Relaxed point defects in Zn2GeO4 (P4122)

Each is one defect in a periodic cell, named by the atoms that it adds and removes. Nearby atoms may have rearranged, and its site needn't be the most stable one. Unless it was free, the lattice is the bulk crystal's, which may come from another functional.

Ga in place of one Ge atom (GaGe15O64Zn32, charge +1), relaxed in r2SCAN:
112
Lattice="5.9347 5.9347 -8.2559 5.9347 -5.9347 -8.2559 -5.9347 5.9347 -8.2559" pbc="T T T"
Zn 4.507 5.949 -22.715
O 4.332 3.091 -20.808
Zn 5.931 4.504 -20.641
O 4.332 5.756 -20.635
O 7.526 3.06 -20.467
Zn 4.444 7.416 -19.609
O 2.851 4.346 -18.746
Ge 7.399 2.977 -18.572
O 6.124 4.338 -18.562
O 6.081 1.608 -18.526
O 8.779 1.607 -18.414
O 2.837 1.65 -18.45
O 2.86 7.519 -18.427
Zn 4.451 4.475 -17.577
O 1.487 2.913 -16.688
O 7.563 2.898 -16.662
O 1.613 8.748 -16.679
O 10.293 0.219 -16.557
O 7.511 0.219 -16.469
Ge 8.902 1.486 -16.512
Zn 6.013 1.594 -16.455
Ga 2.967 1.752 -16.512
O 1.599 6.103 -16.498
O 4.336 6.103 -16.527
Ge 2.968 7.369 -16.512
O 4.447 2.913 -16.337
Zn 1.484 4.475 -15.448
Zn 1.491 10.2 -15.393
O 3.098 1.65 -14.574
O 9.025 1.607 -14.611
O 3.075 7.518 -14.598
O -0.146 1.609 -14.499
Ge -1.463 2.977 -14.454
O -0.189 4.338 -14.462
O -0.19 10.28 -14.488
Zn 4.398 0.017 -14.414
O 5.727 1.568 -14.45
Ge 4.476 2.986 -14.403
O 5.772 4.33 -14.426
Zn -1.431 5.948 -14.445
Zn 4.514 5.934 -14.436
O -0.182 7.557 -14.43
O 3.085 4.345 -14.278
Zn 1.504 1.503 -13.404
Zn 7.425 1.488 -13.428
Zn 1.491 7.416 -13.416
O -1.591 3.06 -12.558
O 4.345 -2.864 -12.522
O 4.344 3.092 -12.509
Ge 2.965 -1.484 -12.358
Ge 8.901 -1.459 -12.402
Zn 5.93 -1.413 -12.422
O 1.601 -0.191 -12.414
O 4.314 -0.185 -12.35
O 7.538 -0.181 -12.429
Zn 0.004 4.504 -12.383
Ge 2.968 4.476 -12.366
O -1.601 5.744 -12.355
O 1.603 5.756 -12.39
O 7.526 -2.844 -12.26
Zn 5.939 4.521 -12.346
O 4.332 5.753 -12.34
O 1.603 3.09 -12.217
O 7.524 3.071 -12.246
Zn -1.504 7.438 -11.365
Zn 4.437 1.49 -11.345
Zn 4.445 7.423 -11.341
O 2.85 -1.602 -10.47
O -3.061 4.286 -10.523
O 2.856 4.343 -10.46
Ge 7.395 -2.948 -10.366
O 6.118 1.615 -10.354
Zn -4.397 5.953 -10.355
O 6.143 -4.366 -10.32
O 6.098 -1.605 -10.343
Zn 1.431 0.014 -10.324
Zn 7.356 0 -10.334
O 0.182 1.622 -10.339
Ge 1.479 2.973 -10.311
Ge 7.413 2.956 -10.333
O 0.19 4.345 -10.28
Zn 1.428 5.949 -10.311
O 2.853 1.609 -10.162
O 6.178 4.372 -10.247
Zn -1.491 4.265 -9.375
Zn 4.444 -1.455 -9.305
Zn 4.459 4.451 -9.295
O 1.602 2.867 -8.406
Zn 5.855 -4.339 -8.315
O 4.329 0.198 -8.281
Zn 5.932 1.432 -8.266
Ge 2.967 1.48 -8.256
O -3.739 5.801 -8.262
O 1.605 0.198 -8.232
Zn 0.003 1.431 -8.247
O -2.193 5.799 -8.248
O 4.306 -3.036 -8.108
O -1.611 2.812 -8.089
O 4.333 2.867 -8.107
Zn 1.491 -1.456 -7.208
Zn 1.476 4.451 -7.217
O 3.082 1.609 -6.351
O -0.243 4.371 -6.264
O -0.183 1.614 -6.159
Ge -1.478 2.955 -6.179
Ge 4.456 2.974 -6.202
O 3.079 4.344 -6.052
O 3.085 -1.602 -6.043
O -2.874 4.285 -5.989
Zn 1.498 1.49 -5.168
Ge 2.97 -1.484 -4.155
O 1.621 -0.185 -4.163

Ga in place of one Ge atom (GaGe39O160Zn80, charge -1), loosely relaxed in r2SCAN:
280
Lattice="5.9347 11.8694 -8.2559 5.9347 11.8694 8.2559 11.8694 -5.9347 -8.2559" pbc="T T T"
Zn 16.38 5.936 -14.454
O 17.617 7.541 -14.403
O 16.196 3.075 -12.536
O 16.199 9.017 -12.536
Ge 14.839 4.467 -12.384
O 16.2 5.749 -12.357
O 13.475 5.75 -12.411
Zn 17.809 10.435 -12.386
O 13.478 9.011 -12.23
Zn 16.315 7.428 -11.355
O 14.725 4.334 -10.475
O 14.727 10.267 -10.474
Zn 13.305 -0.003 -10.322
O 12.055 1.607 -10.347
Ge 13.339 2.969 -10.32
O 12.057 4.332 -10.296
Zn 13.304 5.937 -10.322
O 12.057 7.538 -10.348
O 17.989 7.543 -10.342
Ge 13.341 8.902 -10.322
Ge 19.275 8.906 -10.317
O 12.059 10.257 -10.305
O 17.99 10.269 -10.288
Zn 19.239 11.875 -10.32
O 14.725 1.611 -10.164
O 14.727 7.539 -10.165
O 20.661 13.48 -10.163
Zn 10.381 4.441 -9.288
Zn 16.312 4.444 -9.287
Zn 10.386 10.383 -9.275
Zn 16.311 10.381 -9.286
O 13.472 2.861 -8.413
O 7.538 8.78 -8.413
O 13.472 8.794 -8.412
O 19.407 14.731 -8.41
Zn 11.899 -4.49 -8.251
O 10.265 0.182 -8.283
Zn 11.868 1.432 -8.258
Ge 14.835 1.472 -8.255
O 10.265 6.116 -8.281
O 16.197 6.123 -8.281
Ge 8.902 7.401 -8.255
Zn 11.866 7.371 -8.257
Ge 14.833 7.406 -8.256
Zn 17.803 7.371 -8.256
O 10.322 12.009 -8.267
O 16.199 12.061 -8.284
Zn 11.839 13.309 -8.257
Ge 14.83 13.342 -8.257
Zn 17.801 13.307 -8.258
Ge 20.772 13.345 -8.257
O 13.472 0.195 -8.229
O 13.472 6.122 -8.231
O 7.48 12.011 -8.242
O 13.474 12.061 -8.234
O 19.409 12.061 -8.229
O 10.266 2.855 -8.1
O 16.198 2.861 -8.099
O 10.267 8.779 -8.098
O 16.197 8.792 -8.101
O 16.2 14.728 -8.101
O 22.135 14.731 -8.1
Zn 13.368 -1.502 -7.238
Zn 7.429 4.441 -7.225
Zn 13.362 4.445 -7.224
Zn 7.42 10.384 -7.236
Zn 13.346 10.388 -7.225
Zn 19.297 10.381 -7.223
Zn 19.298 16.319 -7.225
O 9.013 1.602 -6.346
O 14.947 1.609 -6.347
O 9.013 7.528 -6.345
O 14.946 7.538 -6.349
O 9.045 13.481 -6.278
O 14.95 13.475 -6.348
O 20.882 13.477 -6.35
Ge 10.405 -2.967 -6.191
O 11.684 -1.601 -6.212
Zn 10.438 -0.003 -6.194
O 11.684 1.604 -6.165
Ge 10.4 2.964 -6.191
O 11.684 4.327 -6.218
Zn 10.435 5.931 -6.194
Zn 16.372 5.935 -6.193
O 5.747 7.538 -6.167
O 11.681 7.535 -6.164
O 17.617 7.543 -6.166
Ge 4.464 8.902 -6.19
Ge 10.396 8.9 -6.188
Ge 16.331 8.904 -6.193
O 5.745 10.258 -6.207
O 11.682 10.256 -6.203
O 17.612 10.269 -6.227
Zn 10.409 11.877 -6.219
Zn 16.364 11.87 -6.197
O 17.617 13.477 -6.169
Ge 10.395 14.83 -6.191
Ge 16.332 14.838 -6.193
O 11.69 16.208 -6.186
O 17.618 16.2 -6.22
Zn 16.368 17.801 -6.194
O 11.696 13.477 -6.145
O 9.014 -1.604 -6.033
O 9.015 4.327 -6.038
O 14.946 4.332 -6.036
O 9.003 10.247 -6.031
O 14.941 10.266 -6.04
O 14.947 16.2 -6.036
O 20.88 16.201 -6.035
Zn 7.424 1.492 -5.158
Zn 13.363 1.49 -5.158
Zn 7.425 7.429 -5.162
Zn 13.359 7.43 -5.161
Zn 7.448 13.368 -5.166
Zn 13.361 13.362 -5.158
Zn 19.294 13.368 -5.165
Zn 19.297 19.298 -5.164
O 4.333 3.086 -4.292
O 10.268 3.077 -4.283
O 16.199 3.081 -4.284
O 10.263 9.005 -4.278
O 16.193 9.014 -4.29
O 16.205 14.947 -4.283
O 10.276 14.968 -4.262
O 7.541 -0.186 -4.154
O 7.541 5.749 -4.156
O 13.474 5.75 -4.155
O 19.413 11.697 -4.164
Ge 8.904 -1.468 -4.125
Zn 5.936 -1.434 -4.13
O 10.267 -0.185 -4.101
O 13.475 -0.181 -4.144
Zn 5.934 4.501 -4.13
Ge 8.903 4.465 -4.129
Zn 11.872 4.5 -4.13
Ge 14.838 4.467 -4.127
O 10.267 5.746 -4.102
O 4.332 5.752 -4.112
O 16.197 5.75 -4.107
Zn 5.936 10.435 -4.13
Ge 8.903 10.398 -4.129
Zn 11.869 10.439 -4.133
Ge 14.836 10.399 -4.129
Zn 17.808 10.439 -4.136
O 7.538 11.68 -4.147
O 10.266 11.674 -4.094
O 13.477 11.683 -4.149
O 16.197 11.686 -4.111
Ge 8.908 16.339 -4.126
Ge 14.84 16.333 -4.127
Zn 11.869 16.373 -4.124
Zn 17.806 16.37 -4.131
O 10.264 17.63 -4.093
O 13.481 17.619 -4.149
O 16.202 17.617 -4.103
O 7.543 3.081 -3.976
O 13.475 3.08 -3.971
O 7.537 9.009 -3.966
O 13.472 9.012 -3.971
O 13.483 14.947 -3.967
O 7.538 14.956 -3.963
O 19.407 14.952 -3.973
Zn 4.418 1.499 -3.087
Zn 10.376 1.491 -3.094
Zn 4.441 7.421 -3.096
Zn 10.376 7.423 -3.094
Zn 16.311 7.428 -3.098
Zn 10.375 13.361 -3.111
Zn 16.313 13.357 -3.098
Zn 10.381 19.302 -3.092
Zn 16.312 19.297 -3.096
O 2.86 4.35 -2.227
O 8.791 4.331 -2.222
O 14.73 4.335 -2.218
O 8.788 10.261 -2.217
O 14.727 10.266 -2.22
O 8.788 16.208 -2.212
O 14.731 16.199 -2.217
Zn 7.359 0.002 -2.061
O 6.121 1.607 -2.107
O 12.056 1.612 -2.089
Ge 7.399 2.968 -2.065
Ge 13.342 2.973 -2.063
Zn 7.366 5.934 -2.065
Zn 13.307 5.939 -2.065
O 6.118 7.539 -2.088
O 12.055 7.541 -2.09
O 17.976 7.546 -2.109
Ge 7.402 8.901 -2.06
Ge 13.341 8.904 -2.064
Ge 19.277 8.898 -2.064
O 17.983 10.277 -2.071
Zn 7.37 11.873 -2.067
Zn 13.304 11.871 -2.066
O 12.056 13.475 -2.091
Ge 13.341 14.837 -2.064
Zn 13.307 17.806 -2.065
O 12.06 19.408 -2.09
Ge 13.344 20.773 -2.066
O 2.822 1.613 -1.976
O 6.12 4.334 -2.045
O 12.057 4.334 -2.038
O 6.12 10.266 -2.036
O 12.057 10.265 -2.037
O 12.061 16.201 -2.032
O 8.791 1.607 -1.91
O 8.789 7.536 -1.907
O 14.723 7.541 -1.909
O 8.792 13.476 -1.907
O 14.728 13.473 -1.906
O 14.728 19.401 -1.909
Zn 4.437 4.428 -1.017
Zn 10.376 4.442 -1.034
Zn 16.327 4.454 -1.03
Zn 10.377 10.376 -1.035
Zn 16.326 10.371 -1.041
Zn 10.379 16.313 -1.034
O 1.548 2.896 -0.182
O 7.542 2.859 -0.159
O 7.537 8.789 -0.152
O 13.471 8.792 -0.155
O 7.538 14.727 -0.153
O 13.476 14.723 -0.155
Ga 2.967 1.457 0.001
O 4.329 6.128 -0.027
O 7.538 6.117 0.028
O 10.264 6.12 -0.027
O 13.474 6.126 0.026
O 16.199 6.127 -0.022
Zn 5.932 7.367 0
Ge 8.899 7.402 0.001
Zn 11.868 7.37 -0.002
Ge 14.842 7.408 0.001
O 7.538 12.055 0.025
O 10.263 12.054 -0.025
O 13.474 12.055 0.025
Ge 8.901 13.339 0.001
Zn 11.866 13.303 -0.004
Ge 14.838 13.336 0.001
O 10.264 17.994 -0.029
O 13.475 17.986 0.026
Zn 11.87 19.24 -0.002
O 4.386 2.894 0.183
O 10.263 8.789 0.154
O 16.195 8.796 0.159
O 10.265 14.726 0.154
Zn 7.412 4.435 1.039
Zn 7.428 10.379 1.035
Zn 13.366 10.377 1.032
O 9.013 7.535 1.908
O 14.948 7.54 1.91
O 9.012 13.474 1.908
O 5.748 10.265 2.038
O 11.685 10.262 2.035
O 11.685 16.199 2.033
Zn 4.498 5.928 2.063
O 5.746 7.54 2.089
O 11.683 7.536 2.087
Ge 4.465 8.902 2.065
Ge 10.4 8.9 2.062
Zn 10.435 11.869 2.065
O 11.684 13.474 2.085
Ge 10.399 14.837 2.062
Zn 10.436 17.803 2.06
O 3.075 4.348 2.228
O 9.016 10.261 2.219
O 9.017 16.205 2.213
Zn 7.424 7.423 3.096
Zn 7.427 13.365 3.111
O 10.268 9.009 3.967
Zn 5.939 10.44 4.131
Ge 8.903 10.4 4.131
O 7.539 11.676 4.096
O 10.268 11.681 4.148
Ge 8.899 16.339 4.128
O 7.542 9.007 4.28
O 7.529 14.97 4.263
O 8.801 10.251 6.033
O 6.121 10.258 6.203
Zn 7.389 11.88 6.221

Ga in place of one Ge atom (GaGe39O160Zn80, atomic moments summing to 0.9 μB), relaxed in r2SCAN:
280
Lattice="5.9347 11.8694 -8.2559 5.9347 11.8694 8.2559 11.8694 -5.9347 -8.2559" pbc="T T T"
Zn 16.381 5.936 -14.444
O 17.625 7.54 -14.412
O 16.195 3.077 -12.537
O 16.203 9.013 -12.535
Ge 14.837 4.466 -12.383
O 13.474 5.749 -12.41
O 16.199 5.747 -12.355
Zn 17.81 10.436 -12.382
O 13.48 9.011 -12.231
Zn 16.316 7.425 -11.349
O 14.724 4.333 -10.474
O 14.725 10.268 -10.475
Zn 13.305 -0.002 -10.323
O 12.057 1.605 -10.346
Ge 13.34 2.968 -10.319
O 12.057 4.329 -10.294
Zn 13.302 5.937 -10.322
O 12.056 7.538 -10.346
O 17.99 7.543 -10.34
Ge 13.341 8.901 -10.322
Ge 19.274 8.907 -10.315
O 12.062 10.258 -10.308
O 17.989 10.27 -10.289
Zn 19.238 11.873 -10.323
O 14.725 1.607 -10.164
O 14.726 7.539 -10.163
O 20.658 13.479 -10.161
Zn 10.381 4.44 -9.287
Zn 16.313 4.444 -9.286
Zn 10.392 10.377 -9.287
Zn 16.311 10.375 -9.29
O 13.473 2.859 -8.411
O 7.535 8.782 -8.41
O 13.468 8.794 -8.411
O 19.401 14.727 -8.409
Zn 11.897 -4.478 -8.253
O 10.267 0.183 -8.283
Zn 11.87 1.434 -8.257
Ge 14.836 1.471 -8.255
O 10.264 6.117 -8.28
O 16.194 6.122 -8.281
Ge 8.901 7.402 -8.255
Zn 11.865 7.371 -8.257
Ge 14.832 7.407 -8.254
Zn 17.802 7.37 -8.255
O 10.319 12.014 -8.271
O 16.187 12.059 -8.285
Zn 11.842 13.319 -8.257
Ge 14.825 13.345 -8.258
Zn 17.797 13.307 -8.259
Ge 20.77 13.345 -8.255
O 13.474 0.193 -8.23
O 13.469 6.124 -8.23
O 7.482 12.016 -8.237
O 13.457 12.065 -8.233
O 19.403 12.063 -8.229
O 10.268 2.854 -8.099
O 16.2 2.857 -8.1
O 10.264 8.784 -8.099
O 16.196 8.791 -8.102
O 16.193 14.726 -8.105
O 22.134 14.731 -8.102
Zn 13.364 -1.495 -7.23
Zn 7.428 4.441 -7.225
Zn 13.361 4.445 -7.224
Zn 7.412 10.376 -7.226
Zn 13.343 10.383 -7.221
Zn 19.294 10.379 -7.223
Zn 19.297 16.313 -7.22
O 14.946 13.474 -6.351
O 9.016 1.602 -6.347
O 14.949 1.604 -6.346
O 9.012 7.533 -6.346
O 14.945 7.537 -6.348
O 9.049 13.474 -6.279
O 20.88 13.476 -6.35
Ge 10.407 -2.969 -6.185
O 11.684 -1.604 -6.209
Zn 10.439 -0.003 -6.193
O 11.685 1.605 -6.166
Ge 10.401 2.966 -6.191
O 11.683 4.33 -6.217
Zn 10.435 5.934 -6.192
Zn 16.372 5.933 -6.194
O 5.746 7.538 -6.169
O 11.681 7.541 -6.166
O 17.616 7.542 -6.166
Ge 4.461 8.9 -6.189
Ge 10.393 8.904 -6.188
Ge 16.329 8.903 -6.194
O 5.741 10.257 -6.205
O 11.672 10.268 -6.206
O 17.61 10.268 -6.226
Zn 10.406 11.882 -6.201
Zn 16.363 11.868 -6.194
O 11.701 13.474 -6.154
O 17.614 13.474 -6.174
Ge 10.401 14.829 -6.187
Ge 16.331 14.836 -6.192
O 11.688 16.206 -6.189
O 17.616 16.197 -6.221
Zn 16.369 17.801 -6.192
O 9.018 -1.608 -6.037
O 9.015 4.33 -6.036
O 14.947 4.328 -6.037
O 9.002 10.255 -6.031
O 14.939 10.267 -6.041
O 14.947 16.198 -6.036
O 20.882 16.202 -6.036
Zn 7.423 1.492 -5.164
Zn 13.362 1.491 -5.159
Zn 7.424 7.428 -5.16
Zn 13.358 7.429 -5.16
Zn 7.449 13.365 -5.155
Zn 13.361 13.361 -5.151
Zn 19.293 13.366 -5.163
Zn 19.298 19.297 -5.162
O 4.332 3.086 -4.293
O 10.268 3.078 -4.283
O 16.201 3.08 -4.284
O 10.263 9.009 -4.279
O 16.193 9.014 -4.29
O 16.203 14.946 -4.285
O 10.274 14.967 -4.266
O 7.543 -0.187 -4.159
O 7.542 5.748 -4.156
O 13.476 5.749 -4.154
O 19.413 11.695 -4.159
Ge 8.905 -1.47 -4.128
Zn 5.939 -1.436 -4.135
O 10.267 -0.187 -4.101
O 13.474 -0.181 -4.148
Zn 5.934 4.502 -4.134
Ge 8.903 4.464 -4.128
Zn 11.872 4.5 -4.13
Ge 14.84 4.466 -4.128
O 10.266 5.747 -4.101
O 16.198 5.747 -4.108
O 4.333 5.753 -4.109
Zn 5.936 10.432 -4.124
Ge 8.901 10.398 -4.124
Zn 11.867 10.438 -4.128
Ge 14.836 10.399 -4.13
Zn 17.807 10.439 -4.137
O 7.536 11.679 -4.145
O 10.264 11.676 -4.092
O 13.476 11.682 -4.148
O 16.196 11.685 -4.109
Ge 8.905 16.339 -4.123
Ge 14.839 16.334 -4.125
Zn 11.869 16.373 -4.121
Zn 17.806 16.369 -4.13
O 10.263 17.627 -4.097
O 13.48 17.619 -4.149
O 16.203 17.615 -4.103
O 7.54 3.079 -3.977
O 13.475 3.08 -3.97
O 7.536 9.009 -3.967
O 13.472 9.013 -3.97
O 13.481 14.948 -3.966
O 7.539 14.955 -3.961
O 19.407 14.95 -3.972
Zn 4.418 1.496 -3.098
Zn 10.375 1.49 -3.096
Zn 4.442 7.423 -3.095
Zn 10.377 7.426 -3.095
Zn 16.311 7.425 -3.104
Zn 10.375 13.364 -3.105
Zn 16.314 13.358 -3.097
Zn 10.378 19.3 -3.094
Zn 16.312 19.295 -3.097
O 2.856 4.34 -2.226
O 8.789 4.329 -2.219
O 14.73 4.334 -2.216
O 8.789 10.262 -2.213
O 14.728 10.264 -2.218
O 8.789 16.208 -2.21
O 14.73 16.202 -2.216
Zn 7.359 0.003 -2.072
O 6.114 1.607 -2.099
O 12.054 1.61 -2.087
Ge 7.397 2.967 -2.07
Ge 13.34 2.972 -2.063
Zn 7.367 5.935 -2.067
Zn 13.308 5.939 -2.068
O 6.12 7.539 -2.087
O 12.057 7.539 -2.085
O 17.972 7.543 -2.1
Ge 7.404 8.902 -2.062
Ge 13.342 8.903 -2.064
Ge 19.273 8.896 -2.067
O 17.987 10.275 -2.068
Zn 7.369 11.872 -2.064
Zn 13.304 11.872 -2.065
O 12.057 13.477 -2.09
Ge 13.343 14.838 -2.061
Zn 13.307 17.808 -2.065
O 12.056 19.412 -2.089
Ge 13.345 20.774 -2.067
O 2.82 1.607 -1.974
O 6.122 4.333 -2.048
O 12.058 4.335 -2.038
O 6.121 10.264 -2.034
O 12.058 10.264 -2.035
O 12.062 16.202 -2.032
O 8.786 1.605 -1.909
O 8.79 7.535 -1.906
O 14.727 7.539 -1.906
O 8.791 13.477 -1.906
O 14.729 13.473 -1.907
O 14.728 19.404 -1.907
Zn 4.442 4.436 -1.026
Zn 10.378 4.443 -1.038
Zn 16.33 4.449 -1.036
Zn 10.378 10.377 -1.032
Zn 16.328 10.376 -1.043
Zn 10.38 16.312 -1.033
O 1.544 2.888 -0.171
O 7.524 2.853 -0.153
O 7.539 8.786 -0.152
O 13.479 8.788 -0.152
O 7.537 14.726 -0.152
O 13.477 14.723 -0.153
Ga 2.966 1.475 0.001
O 4.33 6.127 -0.027
O 7.539 6.117 0.027
O 10.27 6.119 -0.027
O 13.485 6.122 0.026
O 16.216 6.131 -0.025
Zn 5.932 7.368 -0.001
Ge 8.902 7.401 0.001
Zn 11.872 7.37 -0.001
Ge 14.847 7.409 0.002
O 7.538 12.056 0.026
O 10.263 12.055 -0.026
O 13.475 12.055 0.025
Ge 8.901 13.339 0.001
Zn 11.867 13.304 -0.004
Ge 14.839 13.336 0
O 10.262 17.996 -0.029
O 13.472 17.989 0.026
Zn 11.868 19.241 -0.003
O 4.392 2.885 0.172
O 10.269 8.785 0.153
O 16.213 8.788 0.154
O 10.264 14.726 0.153
Zn 7.411 4.44 1.044
Zn 7.428 10.378 1.032
Zn 13.365 10.38 1.033
O 9.015 7.533 1.907
O 14.954 7.537 1.909
O 9.013 13.475 1.908
O 5.748 10.262 2.036
O 11.685 10.26 2.033
O 11.685 16.2 2.032
Zn 4.499 5.928 2.065
O 5.748 7.537 2.088
O 11.686 7.535 2.084
Ge 4.465 8.9 2.065
Ge 10.401 8.899 2.063
Zn 10.436 11.868 2.062
O 11.683 13.475 2.084
Ge 10.399 14.839 2.061
Zn 10.435 17.802 2.061
O 3.08 4.337 2.227
O 9.017 10.26 2.214
O 9.014 16.205 2.211
Zn 7.426 7.425 3.096
Zn 7.427 13.366 3.106
O 10.271 9.008 3.968
Zn 5.941 10.438 4.126
Ge 8.906 10.398 4.125
O 7.542 11.677 4.093
O 10.27 11.679 4.145
Ge 8.901 16.339 4.124
O 7.544 9.009 4.281
O 7.53 14.969 4.267
O 8.801 10.256 6.033
O 6.129 10.267 6.206
Zn 7.394 11.883 6.204
